Relaxed surfaces of Ca3ZnO (Pm-3m)

Miller indices refer to the conventional cell with roughly a = 4.8 Å. A slab's termination, or an adsorbate's site, needn't be the most stable one. Unless it was free, the lattice is the bulk crystal's, which may come from another functional.

A (100) slab with N added as an adsorbate (12 Ca, 1 N, 4 O and 4 Zn atoms), relaxed in RPBE with the first 10 atoms held:
21
Lattice="4.9087 4.9087 0 -4.9087 4.9087 0 0 0 22.3831" pbc="T T F"
Ca -2.454 2.454 6.173
Ca 2.454 2.454 6.173
Zn 0 0 6.569
Zn 0 4.909 6.569
O -2.454 2.454 8.714
Ca 0 2.454 8.714
O 2.454 2.454 8.714
Ca -2.454 4.909 8.714
Ca 2.454 4.909 8.714
Ca 0 7.363 8.714
Zn 0 -0.001 11.127
Ca -2.454 7.362 11.188
Ca 2.454 7.362 11.188
Zn 0 4.907 11.309
N 0 4.905 13.452
O -2.454 7.361 13.482
O 2.454 7.361 13.482
Ca 0 2.558 13.647
Ca -2.349 4.907 13.649
Ca 2.349 4.907 13.649
Ca 0 7.254 13.65

A (100) slab with N added as an adsorbate (12 Ca, 1 N, 4 O and 4 Zn atoms), relaxed in RPBE with the first 10 atoms held:
21
Lattice="4.9087 4.9087 0 -4.9087 4.9087 0 0 0 22.3831" pbc="T T F"
Ca 0 2.454 6.245
Ca -2.454 4.909 6.245
Ca 2.454 4.909 6.245
Ca 0 7.363 6.245
O -2.454 2.454 6.39
O 2.454 2.454 6.39
Zn 0 0 8.714
Ca -2.454 2.454 8.714
Ca 2.454 2.454 8.714
Zn 0 4.909 8.714
Ca -0.007 2.301 11.187
O 2.458 2.468 11.18
Ca -2.318 4.909 11.188
Ca 2.294 4.909 11.25
O 2.458 7.349 11.18
Ca -0.007 7.516 11.187
N -3.151 4.909 13.346
Zn 0.136 4.909 13.407
Zn 4.726 4.909 13.441
Ca -2.515 2.747 13.733
Ca -2.515 7.07 13.733

A (221) slab (42 Ca, 14 O and 14 Zn atoms), relaxed in r2SCAN+rVV10 with the first 24 atoms held:
70
Lattice="10.7001 0 0 -4.28 12.8401 0 0 0 26.1855" pbc="T T F"
Zn 2.14 0.713 11.498
Ca 1.07 3.923 11.498
Zn 0 7.133 11.498
Ca -1.07 10.343 11.498
Ca 9.63 1.427 12.295
O 3.21 4.637 12.295
Ca 8.56 4.637 12.295
Ca 7.49 7.847 12.295
O 1.07 11.057 12.295
Ca 6.42 11.057 12.295
Zn 6.42 2.14 13.093
Ca 5.35 5.35 13.093
Zn 4.28 8.56 13.093
Ca 3.21 11.77 13.093
Ca 3.21 2.853 13.89
Ca 2.14 6.063 13.89
O 7.49 6.063 13.89
Ca 1.07 9.273 13.89
Ca 0 12.483 13.89
O 5.35 12.483 13.89
Ca 1.07 0.357 14.688
Zn 0 3.567 14.688
Ca -1.07 6.777 14.688
Zn -2.14 9.987 14.688
O 1.392 0.558 7.949
Ca 4.654 6.376 7.907
Ca 2.352 12.777 7.91
Ca 1.517 7.833 7.961
Ca 3.338 1.309 8.077
Zn 2.048 4.588 8.591
Zn 0.005 10.65 8.605
Ca -0.003 1.792 8.904
Ca -3.11 11.569 8.928
O 5.472 1.548 9.124
O 3.41 7.99 9.12
Ca -2.17 8.269 9.121
Ca -1.01 5.055 9.161
Ca 7.394 2.557 9.887
Ca 5.28 9.034 9.901
Zn 6.593 5.81 10.11
Zn 4.332 12.236 10.145
Ca 4.306 3.334 10.551
Ca 2.176 9.752 10.607
O 9.603 3.283 10.66
O -3.206 9.615 10.676
Ca 5.231 0.089 10.821
Ca 3.127 6.522 10.819
Ca 8.596 1.206 15.368
Ca 6.431 7.626 15.363
O 3.23 1.055 15.506
O 1.034 7.567 15.528
Ca 7.405 4.376 15.631
Ca 5.237 10.766 15.584
Zn 4.168 5.025 16.03
Zn 1.945 11.405 16.087
Ca 5.384 1.911 16.288
Ca 3.206 8.31 16.298
Ca -0.108 8.936 17.021
O 7.522 2.196 17.073
O 5.332 8.651 17.058
Ca -1.076 12.213 17.069
Ca 1.992 2.574 17.253
Ca 1.042 5.71 17.29
Zn 8.457 6.718 17.596
Zn -4.256 12.806 17.577
Ca 9.391 3.273 18.11
O 0.69 3.876 18.235
Ca 6.935 9.667 18.219
Ca 7.528 0.207 18.267
Ca 5.34 6.615 18.288

A (310) slab (42 Ca, 14 O and 14 Zn atoms), relaxed in r2SCAN+rVV10:
70
Lattice="9.5705 0 0 0 15.1322 0 0 0 25.6126" pbc="T T F"
Ca 2.393 5.132 7.534
Ca 2.393 12.484 7.532
Ca 4.984 3.077 8.202
Ca 9.371 3.077 8.202
O 2.393 3.085 8.303
O 7.178 2.817 8.512
Zn 0.089 10.494 8.627
Zn 4.696 10.494 8.627
Ca 2.393 0.833 8.908
Ca 7.178 8.03 8.895
Ca 2.393 8.344 9.038
Ca 7.178 0.71 9.172
O 2.393 13.539 9.608
Ca 4.86 13.544 9.724
Ca 9.496 13.544 9.724
Zn 0.142 6.058 9.84
Zn 4.643 6.058 9.84
O 7.178 13.618 9.956
Ca 7.178 4.012 10.414
Ca 7.178 11.288 10.39
Ca 2.393 3.796 10.502
Ca 2.393 11.337 10.571
Zn 0.052 1.461 11.191
Zn 4.733 1.461 11.191
Ca 4.826 9.03 11.338
O 7.178 9.039 11.336
Ca 9.53 9.03 11.338
O 2.393 9.056 11.282
Ca 2.393 14.319 11.987
Ca 7.178 14.25 12.107
Ca 2.393 6.831 12.186
Ca 7.178 6.855 12.167
Ca 0 4.54 12.806
O 2.393 4.519 12.825
Ca 4.785 4.54 12.806
O 7.178 4.561 12.787
Zn 0 12.106 12.806
Zn 4.785 12.106 12.806
Ca 2.393 2.224 13.445
Ca 7.178 2.249 13.426
Ca 2.393 9.961 13.505
Ca 7.178 9.893 13.625
Ca 0.041 0.049 14.274
O 2.393 0.041 14.277
Ca 4.745 0.049 14.274
O 7.178 0.023 14.331
Zn 4.838 7.619 14.422
Zn 9.518 7.619 14.422
Ca 7.178 12.875 15.042
Ca 7.178 5.283 15.111
Ca 2.393 5.067 15.198
Ca 2.393 12.923 15.222
O 2.393 10.593 15.657
Zn 4.927 3.021 15.772
Zn 9.429 3.021 15.772
Ca 0.075 10.667 15.888
Ca 4.711 10.667 15.888
O 7.178 10.673 16.005
Ca 2.393 8.37 16.44
Ca 7.178 0.735 16.574
Ca 2.393 1.049 16.717
Ca 7.178 8.246 16.705
Zn 4.874 13.718 16.986
Zn 9.482 13.718 16.986
O 2.393 6.262 17.1
O 7.178 5.994 17.309
Ca 0.199 6.003 17.411
Ca 4.586 6.003 17.411
Ca 7.178 3.948 18.079
Ca 7.178 11.728 18.08

A (311) slab (48 Ca, 16 O and 16 Zn atoms), relaxed in r2SCAN+rVV10 with the first 22 atoms held:
80
Lattice="11.7214 0 0 -3.9071 12.9585 0 0 0 26.5624" pbc="T T F"
O 0 0 11.838
O -1.954 6.479 11.838
Zn 3.907 1.178 12.56
Ca 9.768 1.178 12.56
Ca 2.93 4.418 12.56
Ca 8.791 4.418 12.56
Zn 1.954 7.657 12.56
Ca 7.814 7.657 12.56
Ca 0.977 10.897 12.56
Ca 6.837 10.897 12.56
O 7.814 2.356 13.281
O 5.861 8.835 13.281
Ca 0.977 0.295 14.003
Ca 6.837 0.295 14.003
Zn 0 3.534 14.003
Ca 5.861 3.534 14.003
Ca -0.977 6.774 14.003
Ca 4.884 6.774 14.003
Zn -1.954 10.013 14.003
Ca 3.907 10.013 14.003
O 3.907 4.712 14.724
O 1.954 11.191 14.724
O 5.479 12.257 7.905
Ca 7.814 0.612 8.225
Ca 4.88 10.298 8.222
Ca 0.525 3.731 8.288
Ca 6.773 3.694 8.33
Ca 5.735 7.158 8.321
Ca -1.393 10.16 8.291
Zn 1.97 0.59 8.598
Zn -0.004 7.064 8.609
O 5.868 1.803 9.076
O 3.932 8.223 9.074
Ca 6.943 12.689 9.367
Ca 3.832 2.888 9.611
Ca 2.848 6.196 9.613
Ca 8.962 6.239 9.616
Ca 1.912 9.366 9.588
Ca 0.913 12.683 9.586
Zn 9.638 3.005 9.828
Zn 7.747 9.304 9.826
O 1.885 4.111 10.33
O -0.065 10.577 10.317
Zn 5.854 5.303 11.032
Zn 3.788 11.742 11.142
Ca 6.761 2.014 11.174
Ca 0.952 2.064 11.178
Ca 0.029 5.285 11.227
Ca 4.797 8.541 11.173
Ca -0.955 8.573 11.216
Ca -1.961 11.771 11.176
Ca 2.909 2.618 15.347
Ca 1.925 5.906 15.335
Ca 8.878 2.65 15.39
Ca 1.002 9.127 15.384
Ca 6.914 9.178 15.388
Ca 0.008 12.379 15.387
Zn 5.98 12.407 15.421
Zn 7.821 5.888 15.53
O 2.019 0.615 16.245
O 0.069 7.081 16.232
Zn 5.928 1.887 16.737
Zn 4.037 8.187 16.734
Ca -0.894 4.995 16.95
Ca 4.713 4.953 16.947
Ca 0.041 1.825 16.974
Ca -1.878 8.304 16.952
Ca -2.867 11.467 16.976
Ca 2.825 11.46 17.196
O 9.743 2.969 17.489
O 7.807 9.388 17.487
Zn 1.957 4.127 17.953
Zn -0.017 10.602 17.965
Ca 7.94 4.033 18.242
Ca 6.902 7.498 18.233
Ca 8.795 0.893 18.34
Ca 3.347 1.032 18.271
Ca 1.429 7.46 18.274
Ca 5.861 10.58 18.337
O 4.289 11.893 18.658
